Relaxed crystal structures

K18BiP5 (Cm), relaxed in r2SCAN+rVV10:
{"group": "Cm", "cell": {"a": 9.924, "b": 17.117, "c": 10.087, "beta": 90.52}, "sites": [["Bi", "2a", 0.3314, 0, 0.2491], ["P", "4b", 0.8343, 0.165, 0.25], ["P", "2a", 0.6746, 0, 0.7459], ["P", "4b", 0.1642, 0.1657, 0.7502], ["K", "2a", 0.9838, 0, 0.2054], ["K", "4b", 0.508, 0.1748, 0.2753], ["K", "2a", 0.3678, 0, 0.5937], ["K", "2a", 0.2862, 0, 0.9061], ["K", "4b", 0.8161, 0.1799, 0.5819], ["K", "4b", 0.8542, 0.1503, 0.9175], ["K", "2a", -0.001, 0, 0.6925], ["K", "4b", 0.5008, 0.1666, 0.7775], ["K", "2a", 0.6453, 0, 0.0712], ["K", "2a", 0.6946, 0, 0.4149], ["K", "4b", 0.1836, 0.1829, 0.0796], ["K", "4b", 0.1464, 0.1546, 0.4233]]}

KPbP (P3m1), no spin, relaxed in r2SCAN+rVV10:
{"group": "P3m1", "cell": {"a": 4.138, "c": 6.237}, "sites": [["Pb", "1a", 0, 0, 0], ["P", "1b", "1/3", "2/3", 0.7875], ["K", "1c", "2/3", "1/3", 0.4592]]}

KPbP (R3m), no spin, relaxed in r2SCAN+rVV10:
{"group": "R3m", "cell": {"a": 4.123, "c": 18.79}, "sites": [["Pb", "3a", 0, 0, 0], ["P", "3a", 0, 0, 0.2625], ["K", "3a", 0, 0, 0.4854]]}

K3TlP2 (Ibam), relaxed in r2SCAN:
{"group": "Ibam", "cell": {"a": 14.525, "b": 7.623, "c": 7.002}, "sites": [["Tl", "4a", 0, 0, 0.25], ["K", "4b", 0.5, 0, 0.25], ["K", "8j", 0.3187, 0.2989, 0], ["P", "8j", 0.0995, 0.1958, 0]]}

K2NaP (P63/mmc), relaxed in r2SCAN:
{"group": "P6_3/mmc", "cell": {"a": 5.204, "c": 10.298}, "sites": [["Na", "2b", 0, 0, 0.25], ["K", "4f", "1/3", "2/3", 0.5858], ["P", "2c", "1/3", "2/3", 0.25]]}

Rb3K3P2 (P3m1), relaxed in r2SCAN:
{"group": "P3m1", "cell": {"a": 5.743, "c": 10.503}, "sites": [["K", "1a", 0, 0, 0.247], ["K", "1a", 0, 0, 0.7597], ["P", "1b", "1/3", "2/3", 0.2502], ["P", "1c", "2/3", "1/3", 0.7582], ["Rb", "1b", "1/3", "2/3", 0.5869], ["Rb", "1c", "2/3", "1/3", 0.4184], ["Rb", "1b", "1/3", "2/3", 0.922], ["K", "1c", "2/3", "1/3", 0.0824]]}

K18BiP5 (P-6m2), relaxed in r2SCAN+rVV10:
{"group": "P-6m2", "cell": {"a": 5.728, "c": 30.307}, "sites": [["Bi", "1c", "1/3", "2/3", 0], ["P", "2i", "2/3", "1/3", 0.1725], ["P", "2h", "1/3", "2/3", 0.3366], ["P", "1f", "2/3", "1/3", 0.5], ["K", "1a", 0, 0, 0], ["K", "1b", 0, 0, 0.5], ["K", "2g", 0, 0, 0.1716], ["K", "2g", 0, 0, 0.3366], ["K", "2h", "1/3", "2/3", 0.1191], ["K", "2h", "1/3", "2/3", 0.229], ["K", "2h", "1/3", "2/3", 0.4447], ["K", "2i", "2/3", "1/3", 0.0619], ["K", "2i", "2/3", "1/3", 0.2808], ["K", "2i", "2/3", "1/3", 0.3919]]}

K18SbP5 (P-6m2), relaxed in r2SCAN+rVV10:
{"group": "P-6m2", "cell": {"a": 5.71, "c": 30.215}, "sites": [["Sb", "1c", "1/3", "2/3", 0], ["P", "2i", "2/3", "1/3", 0.1712], ["P", "2h", "1/3", "2/3", 0.336], ["P", "1f", "2/3", "1/3", 0.5], ["K", "1a", 0, 0, 0], ["K", "1b", 0, 0, 0.5], ["K", "2g", 0, 0, 0.1706], ["K", "2g", 0, 0, 0.3359], ["K", "2h", "1/3", "2/3", 0.1176], ["K", "2h", "1/3", "2/3", 0.2279], ["K", "2h", "1/3", "2/3", 0.4445], ["K", "2i", "2/3", "1/3", 0.0605], ["K", "2i", "2/3", "1/3", 0.28], ["K", "2i", "2/3", "1/3", 0.3914]]}

K18BiP5 (Cm), relaxed in r2SCAN+rVV10:
{"group": "Cm", "cell": {"a": 29.706, "b": 5.72, "c": 10.116, "beta": 89.89}, "sites": [["Bi", "2a", 0.0001, 0, 0.2526], ["P", "2a", 0.3317, 0, 0.2499], ["P", "2a", 0.6708, 0, 0.2506], ["P", "2a", 0.1126, 0, 0.7503], ["P", "2a", 0.4444, 0, 0.7535], ["P", "2a", 0.7775, 0, 0.7495], ["K", "2a", 0.2237, 0, 0.246], ["K", "2a", 0.5632, 0, 0.2523], ["K", "2a", 0.8826, 0, 0.2561], ["K", "2a", 0.2231, 0, 0.75], ["K", "2a", 0.5564, 0, 0.7585], ["K", "2a", 0.8884, 0, 0.7459], ["K", "2a", 0.0028, 0, 0.5946], ["K", "2a", 0.9981, 0, 0.9105], ["K", "2a", 0.3319, 0, 0.5791], ["K", "2a", 0.3337, 0, 0.919], ["K", "2a", 0.667, 0, 0.5839], ["K", "2a", 0.6691, 0, 0.9195], ["K", "2a", 0.1168, 0, 0.4236], ["K", "2a", 0.1149, 0, 0.0753], ["K", "2a", 0.443, 0, 0.4282], ["K", "2a", 0.4414, 0, 0.0807], ["K", "2a", 0.775, 0, 0.4195], ["K", "2a", 0.7778, 0, 0.0797]]}

K7P3 (P63/mmc), no spin, relaxed in r2SCAN+rVV10:
{"group": "P6_3/mmc", "cell": {"a": 5.53, "c": 23.987}, "sites": [["P", "4e", 0, 0, 0.0482], ["P", "2c", "1/3", "2/3", 0.25], ["K", "2d", "1/3", "2/3", 0.75], ["K", "4e", 0, 0, 0.1787], ["K", "4f", "1/3", "2/3", 0.1136], ["K", "4f", "1/3", "2/3", 0.9777]]}

K7P3 (P63/mmc), relaxed in r2SCAN+rVV10:
{"group": "P6_3/mmc", "cell": {"a": 5.53, "c": 23.989}, "sites": [["P", "4e", 0, 0, 0.0483], ["P", "2c", "1/3", "2/3", 0.25], ["K", "2d", "1/3", "2/3", 0.75], ["K", "4e", 0, 0, 0.1787], ["K", "4f", "1/3", "2/3", 0.1137], ["K", "4f", "1/3", "2/3", 0.9777]]}

K7P3 (P21/m), relaxed in r2SCAN+rVV10:
{"group": "P2_1/m", "cell": {"a": 18.701, "b": 5.325, "c": 7.582, "beta": 114.28}, "sites": [["P", "2e", 0.9065, 0.25, 0.6488], ["P", "2e", 0.8258, 0.25, 0.8113], ["P", "2e", 0.6408, 0.75, 0.1291], ["K", "2e", 0.0311, 0.75, 0.6749], ["K", "2e", 0.7053, 0.75, 0.8001], ["K", "2e", 0.9304, 0.75, 0.9522], ["K", "2e", 0.8033, 0.75, 0.5055], ["K", "2e", 0.7622, 0.25, 0.1468], ["K", "2e", 0.6446, 0.25, 0.3946], ["K", "2e", 0.5358, 0.25, 0.8791]]}

K7P3 (R-3m), relaxed in r2SCAN+rVV10:
{"group": "R-3m", "cell": {"a": 5.53, "c": 72.027}, "sites": [["P", "6c", 0, 0, 0.3006], ["P", "6c", 0, 0, 0.2685], ["P", "6c", 0, 0, 0.132], ["K", "6c", 0, 0, 0.3436], ["K", "6c", 0, 0, 0.2252], ["K", "6c", 0, 0, 0.0411], ["K", "6c", 0, 0, 0.3894], ["K", "6c", 0, 0, 0.0865], ["K", "6c", 0, 0, 0.1782], ["K", "6c", 0, 0, 0.465]]}
